Relaxed structures from a DFT study of these cases:
- HfCl4 adsorbed on a full inhibitor layer of benzenethiol (bound by PhSH → C6H5S* + ½ H2; 5.4 per nm²) on bare Cu(111)
- the reaction [C6H5S]* + HfCl4 → Cl* + [C6H5S]HfCl3 at a full inhibitor layer of benzenethiol (bound by PhSH → C6H5S* + ½ H2; 5.4 per nm²) on bare Cu(111)
- HfCl4 adsorbed on a full inhibitor layer of benzenethiol (bound by PhSH → C6H5S* + ½ H2; 5.4 per nm²), less one molecule per cell, on bare Cu(111)
- the reaction [C6H5S]* + HfCl4 → Cl* + [C6H5S]HfCl3 at a full inhibitor layer of benzenethiol (bound by PhSH → C6H5S* + ½ H2; 5.4 per nm²), less one molecule per cell, on bare Cu(111)

They can include metastable forms and reference structures, such as a clean host or a free molecule. Learned potentials proposed many of the starting structures, and made any amorphous part.

A slab (C42Cl4Cu108H35HfS7), relaxed in r2SCAN+rVV10 with the first 54 atoms held:
197
Lattice="13.0813 0 0 -6.5407 11.3288 0 0 0 30" pbc="T T F"
Cu 2.907 0 6
Cu 7.267 0 6
Cu 11.628 0 6
Cu 0.727 1.259 6
Cu 5.087 1.259 6
Cu 9.448 1.259 6
Cu -1.454 2.518 6
Cu 2.907 2.518 6
Cu 7.267 2.518 6
Cu 0.727 3.776 6
Cu 5.087 3.776 6
Cu 9.448 3.776 6
Cu -1.454 5.035 6
Cu 2.907 5.035 6
Cu 7.267 5.035 6
Cu -3.634 6.294 6
Cu 0.727 6.294 6
Cu 5.087 6.294 6
Cu -1.454 7.553 6
Cu 2.907 7.553 6
Cu 7.267 7.553 6
Cu -3.634 8.811 6
Cu 0.727 8.811 6
Cu 5.087 8.811 6
Cu -5.814 10.07 6
Cu -1.453 10.07 6
Cu 2.907 10.07 6
Cu 1.454 0 8.056
Cu 5.814 0 8.056
Cu 10.174 0 8.056
Cu -0.727 1.259 8.056
Cu 3.634 1.259 8.056
Cu 7.994 1.259 8.056
Cu 1.454 2.518 8.056
Cu 5.814 2.518 8.056
Cu 10.174 2.518 8.056
Cu -0.727 3.776 8.056
Cu 3.634 3.776 8.056
Cu 7.994 3.776 8.056
Cu -2.907 5.035 8.056
Cu 1.454 5.035 8.056
Cu 5.814 5.035 8.056
Cu -0.727 6.294 8.056
Cu 3.634 6.294 8.056
Cu 7.994 6.294 8.056
Cu -2.907 7.553 8.056
Cu 1.454 7.553 8.056
Cu 5.814 7.553 8.056
Cu -5.087 8.811 8.056
Cu -0.727 8.811 8.056
Cu 3.634 8.811 8.056
Cu -2.907 10.07 8.056
Cu 1.454 10.07 8.056
Cu 5.814 10.07 8.056
Cu -4.357 10.066 10.028
Cu 4.358 0.005 10.093
Cu 13.041 0.032 10.059
Cu 2.156 1.248 10.131
Cu 10.885 1.246 10.12
Cu 6.526 1.263 10.148
Cu 4.344 2.514 10.102
Cu 8.714 2.508 10.121
Cu 2.172 3.752 10.114
Cu 6.542 3.757 10.096
Cu 10.906 3.758 10.148
Cu -0.02 5.021 10.113
Cu 4.35 5.002 10.087
Cu 8.726 5.018 10.134
Cu -2.184 6.268 10.128
Cu 2.156 6.267 10.095
Cu 6.551 6.268 10.091
Cu -0.018 7.547 10.125
Cu 4.341 7.548 10.087
Cu 8.725 7.521 10.11
Cu 6.503 8.748 10.057
Cu -2.179 8.785 10.081
Cu 2.168 8.806 10.102
Cu 0.004 10.066 10.079
Cu 2.171 11.315 10.121
Cu 0 2.518 10.18
Cu 4.353 10.053 10.151
Cu 7.212 10.045 11.902
Cu -3.672 8.811 12.046
Cu 9.387 1.23 12.144
Cu 5.124 3.793 12.136
Cu 3.015 5.003 12.122
Cu 7.222 5.088 12.133
Cu 0.652 6.345 12.124
Cu 5.081 6.285 12.054
Cu 2.907 7.514 12.086
Cu 7.267 7.554 12.136
Cu 0.689 8.767 12.147
Cu -1.444 10.072 12.055
Cu -3.654 11.295 12.106
Cu 7.19 0.05 12.153
Cu 0.728 1.203 12.218
Cu 5.049 1.244 12.191
Cu -1.4 2.523 12.212
Cu 2.865 2.479 12.18
Cu 7.239 2.493 12.197
Cu 0.756 3.782 12.209
Cu 9.515 3.755 12.177
Cu -1.428 4.987 12.219
Cu -3.621 6.277 12.217
Cu -1.486 7.597 12.184
Cu 5.088 8.737 12.239
Cu 2.92 10.022 12.182
Cu 5.115 11.25 12.195
S 1.594 5.253 13.832
S 10.841 1.247 13.882
S 7.947 3.846 13.861
S 1.296 10.041 13.852
S 4.287 2.405 13.981
S -2.044 6.362 14.032
Cl -3.352 9.859 14.078
H 5.056 5.98 14.43
Cl 7.678 7.255 14.425
S 4.698 8.942 14.466
Hf 7.162 9.624 14.492
Cl 0.984 0.7 14.592
H 0.153 2.973 14.824
H -1.115 11.214 14.908
H 0.308 7.744 15.309
H 6.881 1.735 15.412
C 4.831 6.315 15.441
C 4.189 1.524 15.531
C 1.266 4.676 15.475
H 10.082 3.393 15.637
C 7.613 3.733 15.608
C 1.175 9.692 15.59
C 4.84 0.309 15.716
C 10.826 1.386 15.664
C 0.574 3.489 15.676
C 4.568 7.655 15.7
C -2.212 6.557 15.825
H -3.201 8.465 15.803
C 0.642 8.483 16.028
H 5.055 10.751 16.022
C 7.079 2.548 16.098
H 8.393 5.677 16.122
H 8.549 0.265 16.153
H -1.239 4.695 16.23
C 10.363 2.554 16.256
H 5.049 4.363 16.281
H 2.259 6.34 16.399
C -2.822 7.666 16.41
C 11.246 0.333 16.471
H 3.024 3.069 16.455
C 7.931 4.773 16.482
C 4.837 5.404 16.486
C 1.601 10.656 16.503
C 3.492 2.106 16.588
C 1.735 5.41 16.559
C -1.719 5.558 16.657
Cl 7.343 9.563 16.866
C -1.801 10.976 16.931
C 0.421 2.99 16.96
C 4.247 8.07 16.993
H -0.061 2.033 17.105
H -1.308 10.022 17.055
H 3.99 9.104 17.181
C 0.539 8.247 17.393
C 6.807 2.421 17.453
C 10.271 2.63 17.64
H 0.11 7.314 17.732
C 3.407 1.443 17.804
H 6.376 1.498 17.819
C 7.648 4.639 17.833
C 1.524 4.932 17.845
C 4.59 5.825 17.786
C -2.951 7.761 17.788
C 11.19 0.43 17.852
C 1.496 10.402 17.863
C 4.013 0.205 17.975
C 0.887 3.715 18.049
C -1.84 5.663 18.038
C 4.273 7.153 18.035
H 9.878 3.531 18.082
H -3.443 8.634 18.2
C 7.079 3.469 18.323
C 0.966 9.198 18.312
C 10.679 1.577 18.445
H 7.88 5.464 18.497
H 5.001 10.926 18.451
H 2.851 1.899 18.614
H 4.615 5.104 18.594
C -2.462 6.761 18.616
H 1.827 11.158 18.565
H -1.436 4.872 18.656
H 1.879 5.515 18.687
H -2.607 11.011 18.921
H 4.041 7.487 19.04
H 0.748 3.33 19.054
H 6.855 3.37 19.38
H 0.873 9.005 19.375
H 10.603 1.654 19.524
H -2.558 6.838 19.693

A slab (C36ClCu108H30S6), relaxed in r2SCAN+rVV10 with the first 54 atoms held:
181
Lattice="13.0813 0 0 -6.5407 11.3288 0 0 0 30" pbc="T T F"
Cu 2.907 0 6
Cu 7.267 0 6
Cu 11.628 0 6
Cu 0.727 1.259 6
Cu 5.087 1.259 6
Cu 9.448 1.259 6
Cu -1.454 2.518 6
Cu 2.907 2.518 6
Cu 7.267 2.518 6
Cu 0.727 3.776 6
Cu 5.087 3.776 6
Cu 9.448 3.776 6
Cu -1.454 5.035 6
Cu 2.907 5.035 6
Cu 7.267 5.035 6
Cu -3.634 6.294 6
Cu 0.727 6.294 6
Cu 5.087 6.294 6
Cu -1.454 7.553 6
Cu 2.907 7.553 6
Cu 7.267 7.553 6
Cu -3.634 8.811 6
Cu 0.727 8.811 6
Cu 5.087 8.811 6
Cu -5.814 10.07 6
Cu -1.453 10.07 6
Cu 2.907 10.07 6
Cu 1.454 0 8.056
Cu 5.814 0 8.056
Cu 10.174 0 8.056
Cu -0.727 1.259 8.056
Cu 3.634 1.259 8.056
Cu 7.994 1.259 8.056
Cu 1.454 2.518 8.056
Cu 5.814 2.518 8.056
Cu 10.174 2.518 8.056
Cu -0.727 3.776 8.056
Cu 3.634 3.776 8.056
Cu 7.994 3.776 8.056
Cu -2.907 5.035 8.056
Cu 1.454 5.035 8.056
Cu 5.814 5.035 8.056
Cu -0.727 6.294 8.056
Cu 3.634 6.294 8.056
Cu 7.994 6.294 8.056
Cu -2.907 7.553 8.056
Cu 1.454 7.553 8.056
Cu 5.814 7.553 8.056
Cu -5.087 8.811 8.056
Cu -0.727 8.811 8.056
Cu 3.634 8.811 8.056
Cu -2.907 10.07 8.056
Cu 1.454 10.07 8.056
Cu 5.814 10.07 8.056
Cu 2.168 1.241 10.108
Cu 6.52 1.245 10.141
Cu 10.884 1.244 10.099
Cu 0.003 2.496 10.142
Cu 4.349 2.509 10.094
Cu 8.713 2.497 10.118
Cu 10.9 3.744 10.12
Cu 2.179 3.754 10.112
Cu 6.54 3.757 10.104
Cu 0.001 5.016 10.078
Cu 4.348 5.02 10.129
Cu 8.703 5.006 10.094
Cu -2.193 6.263 10.079
Cu 2.155 6.268 10.126
Cu 6.515 6.272 10.106
Cu -0.009 7.541 10.126
Cu 4.335 7.54 10.093
Cu 8.705 7.529 10.078
Cu -2.194 8.794 10.07
Cu 2.166 8.792 10.117
Cu 6.527 8.809 10.105
Cu -4.375 10.061 10.089
Cu -0.009 10.053 10.075
Cu 4.345 10.051 10.127
Cu -2.198 11.319 10.116
Cu 2.155 11.304 10.12
Cu 6.52 11.311 10.107
Cu 9.384 1.212 12.139
Cu 5.119 3.784 12.124
Cu 9.54 3.783 12.142
Cu -1.465 5.053 12.105
Cu 7.244 5.108 12.145
Cu -3.628 6.297 12.118
Cu -1.511 7.538 12.12
Cu 2.841 7.514 12.143
Cu 7.304 7.55 12.097
Cu -3.63 8.758 12.105
Cu 5.144 8.82 12.145
Cu -1.496 10.013 12.086
Cu 7.273 10.014 12.148
Cu 0.726 1.237 12.155
Cu 5.058 1.213 12.178
Cu -1.408 2.537 12.177
Cu 2.872 2.483 12.151
Cu 7.239 2.453 12.163
Cu 0.709 3.758 12.156
Cu 2.952 4.996 12.171
Cu 0.626 6.328 12.167
Cu 5.102 6.28 12.162
Cu 0.658 8.779 12.168
Cu 2.935 10.016 12.161
Cu -3.61 11.266 12.157
Cu 0.632 11.317 12.155
Cu 5.085 11.298 12.15
S 8.023 3.777 13.789
S 10.885 1.191 13.889
S 4.301 2.386 13.938
S 1.415 5.013 13.883
S 4.347 7.508 13.873
S 1.352 10.045 13.906
Cl -5.046 11.173 14.022
H -1.835 10.881 14.627
H 0.555 2.34 14.695
H -0.291 7.737 14.683
H 5.599 10.066 14.868
H 5.708 5.177 14.988
H 6.975 1.649 15.401
C 4.471 0.105 15.533
C 11.124 0.518 15.52
C 4.215 1.473 15.468
C 8.064 3.498 15.536
C 1.191 4.24 15.472
C 4.48 6.861 15.523
C 0.858 9.373 15.48
C 0.764 2.92 15.585
C 0.064 8.232 15.582
C 5.254 10.641 15.718
C 5.225 5.716 15.796
H 9.175 5.296 15.937
C 7.451 2.363 16.063
H 3.264 8.439 16.326
C 8.703 4.42 16.367
H 10.18 2.209 16.452
H 1.843 6.002 16.51
H 1.955 10.892 16.54
C 10.668 1.258 16.612
C 3.913 2.187 16.626
H 3.698 3.246 16.566
C 1.485 4.988 16.609
C 3.84 7.553 16.551
C 1.326 10.013 16.63
C 0.632 2.351 16.843
C -0.253 7.73 16.839
H -1.946 9.718 16.799
C -2.133 10.783 16.756
H 0.346 1.31 16.926
H -0.858 6.833 16.913
C 5.485 10.192 17.012
C 5.333 5.274 17.108
H 6.025 9.264 17.161
H 5.906 4.381 17.321
C 7.461 2.162 17.438
C 8.721 4.196 17.737
H 6.967 1.287 17.846
C 3.879 1.53 17.848
C 4.12 0.163 17.919
C 10.873 0.778 17.899
C 1.314 4.419 17.865
C 3.959 7.102 17.859
C 1.001 9.501 17.879
C 0.884 3.103 17.986
C 0.216 8.357 17.989
C 4.706 5.964 18.141
C 5.017 10.914 18.105
C 8.095 3.074 18.276
H 9.22 4.908 18.386
H 10.513 1.359 18.741
H 3.645 2.094 18.744
H 1.537 5.011 18.747
H 3.459 7.649 18.652
H 1.372 10.001 18.768
H -2.459 10.975 18.871
H 0.767 2.651 18.964
H -0.032 7.955 18.965
H 5.194 10.551 19.111
H 4.797 5.609 19.162
H 8.102 2.912 19.348

A molecule (C6Cl3H5HfS), relaxed in r2SCAN+rVV10:
16
C6Cl3H5HfS
S 1.078 1.62 -1.715
C 0.875 0.45 -0.384
C 0.55 -0.887 -0.654
C 0.288 -1.768 0.394
C 0.385 -1.335 1.706
C 0.749 -0.017 1.98
C 0.982 0.874 0.95
H 0.532 -1.239 -1.678
H 0.021 -2.793 0.172
H 0.182 -2.02 2.52
H 0.831 0.32 3.006
H 1.229 1.908 1.155
Hf -1.292 1.208 -1.747
Cl -1.905 -0.56 -3.121
Cl -2.042 3.092 -2.845
Cl -2.463 1.146 0.262
